Relaxed structures from a DFT study of these cases:
- LaInO3 (Pnma)
- perovskite LaInO3; stress-free
- ilmenite-type LaInO3; stress-free
- 4H hexagonal LaInO3; stress-free

They can include metastable forms, forms that only their symmetry keeps from distorting, and reference structures, such as a clean host or a free molecule. Many lattices were held, and may come from another functional. Learned potentials proposed many of the starting structures, and made any amorphous part.

A crystal, started in the perovskite structure (LaInO3), relaxed in PBEsol with the lattice free:
{"group": "Pnma", "cell": {"a": 5.941, "b": 8.214, "c": 5.698}, "sites": [["In", "4a", 0, 0, 0], ["La", "4c", 0.0566, 0.75, 0.5174], ["O", "4c", 0.048, 0.25, 0.8824], ["O", "8d", 0.1976, 0.0622, 0.3051]]}

A crystal, started in the perovskite structure (LaInO3), relaxed in r2SCAN+rVV10 with the lattice free:
{"group": "Pnma", "cell": {"a": 5.935, "b": 8.221, "c": 5.72}, "sites": [["In", "4a", 0, 0, 0], ["La", "4c", 0.0534, 0.75, 0.5152], ["O", "4c", 0.0442, 0.25, 0.8874], ["O", "8d", 0.198, 0.0594, 0.3046]]}

A crystal, started in the perovskite structure (LaInO3), relaxed in LDA with the lattice free:
{"group": "Pnma", "cell": {"a": 5.895, "b": 8.127, "c": 5.653}, "sites": [["In", "4a", 0, 0, 0], ["La", "4c", 0.0571, 0.75, 0.5172], ["O", "4c", 0.0464, 0.25, 0.8839], ["O", "8d", 0.198, 0.0613, 0.305]]}

A crystal, started in the ilmenite structure (LaInO3), relaxed in PBEsol with the lattice free:
{"group": "R-3", "cell": {"a": 5.808, "c": 15.241}, "sites": [["In", "6c", 0, 0, 0.3507], ["La", "6c", 0, 0, 0.1311], ["O", "18f", 0.0267, 0.6358, 0.92]]}

A crystal, started in the ilmenite structure (LaInO3), loosely relaxed in r2SCAN+rVV10 with the lattice free:
{"group": "R-3", "cell": {"a": 5.81, "c": 15.29}, "sites": [["In", "6c", 0, 0, 0.3503], ["La", "6c", 0, 0, 0.1301], ["O", "18f", 0.0258, 0.6339, 0.9206]]}

A crystal, started in the ilmenite structure (LaInO3), loosely relaxed in LDA with the lattice free:
{"group": "R-3", "cell": {"a": 5.764, "c": 15.055}, "sites": [["In", "6c", 0, 0, 0.351], ["La", "6c", 0, 0, 0.1305], ["O", "18f", 0.0269, 0.6339, 0.9199]]}

A crystal, started in the hexagonal perovskite structure (LaInO3), relaxed in PBEsol with the lattice free:
{"group": "P31c", "cell": {"a": 5.794, "c": 10.377}, "sites": [["In", "2b", "1/3", "2/3", 0.1118], ["In", "2b", "1/3", "2/3", 0.3958], ["La", "2a", 0, 0, 0.4146], ["La", "2b", "1/3", "2/3", 0.7027], ["O", "6c", 0.0185, 0.3827, 0.5204], ["O", "6c", 0.0679, 0.7114, 0.2656]]}

A crystal, started in the hexagonal perovskite structure (LaInO3), loosely relaxed in r2SCAN+rVV10 with the lattice free:
{"group": "P31c", "cell": {"a": 5.814, "c": 10.299}, "sites": [["In", "2b", "1/3", "2/3", 0.1119], ["In", "2b", "1/3", "2/3", 0.3957], ["La", "2a", 0, 0, 0.4189], ["La", "2b", "1/3", "2/3", 0.7076], ["O", "6c", 0.0163, 0.3873, 0.5185], ["O", "6c", 0.0713, 0.7152, 0.2645]]}

A crystal, started in the hexagonal perovskite structure (LaInO3), loosely relaxed in LDA with the lattice free:
{"group": "P31c", "cell": {"a": 5.745, "c": 10.264}, "sites": [["In", "2b", "1/3", "2/3", 0.1119], ["In", "2b", "1/3", "2/3", 0.3958], ["La", "2a", 0, 0, 0.4159], ["La", "2b", "1/3", "2/3", 0.7039], ["O", "6c", 0.0183, 0.3848, 0.5202], ["O", "6c", 0.07, 0.7144, 0.265]]}
